Relaxed crystal structures

Ba4CaTi5O15 (P4/mmm), relaxed in r2SCAN:
{"group": "P4/mmm", "cell": {"a": 3.967, "c": 19.827}, "sites": [["Ba", "2g", 0, 0, 0.196], ["Ba", "2g", 0, 0, 0.3988], ["Ca", "1a", 0, 0, 0], ["Ti", "1d", 0.5, 0.5, 0.5], ["Ti", "2h", 0.5, 0.5, 0.095], ["Ti", "2h", 0.5, 0.5, 0.2975], ["O", "1c", 0.5, 0.5, 0], ["O", "2e", 0, 0.5, 0.5], ["O", "2h", 0.5, 0.5, 0.1966], ["O", "2h", 0.5, 0.5, 0.3988], ["O", "4i", 0, 0.5, 0.0925], ["O", "4i", 0, 0.5, 0.2974]]}

Ti8O13 (P-1), relaxed in r2SCAN:
{"group": "P-1", "cell": {"a": 6.486, "b": 6.535, "c": 6.55, "alpha": 105.18, "beta": 107.55, "gamma": 109.21}, "sites": [["Ti", "2i", 0.7305, 0.2303, 0.5649], ["Ti", "2i", 0.9407, 0.8635, 0.6321], ["Ti", "2i", 0.6346, 0.9627, 0.8938], ["Ti", "2i", 0.8342, 0.6251, 0.9628], ["O", "1a", 0, 0, 0], ["O", "2i", 0.2053, 0.7037, 0.095], ["O", "2i", 0.4385, 0.3371, 0.117], ["O", "2i", 0.7081, 0.0925, 0.2407], ["O", "2i", 0.9432, 0.7802, 0.321], ["O", "2i", 0.1644, 0.4506, 0.3628], ["O", "2i", 0.3777, 0.1245, 0.4393]]}

BaCaTi2O6 (Amm2), relaxed in r2SCAN:
{"group": "Amm2", "cell": {"a": 3.828, "b": 7.652, "c": 8.689}, "sites": [["Ba", "2a", 0, 0, 0], ["Ca", "2a", 0, 0, 0.4378], ["Ti", "4e", 0.5, 0.2386, 0.7302], ["O", "2b", 0.5, 0, 0.2481], ["O", "2b", 0.5, 0, 0.7929], ["O", "4d", 0, 0.2444, 0.271], ["O", "4e", 0.5, 0.213, 0.5264]]}

BaCaTi2O6 (Pmm2), relaxed in r2SCAN:
{"group": "Pmm2", "cell": {"a": 3.888, "b": 7.772, "c": 4.102}, "sites": [["Ca", "1a", 0, 0, 0.04], ["Ba", "1b", 0, 0.5, -0.0387], ["Ti", "2h", 0.5, 0.2422, 0.4815], ["O", "1c", 0.5, 0, 0.4], ["O", "1d", 0.5, 0.5, 0.4424], ["O", "2g", 0, 0.2402, 0.4236], ["O", "2h", 0.5, 0.2338, 0.9208]]}
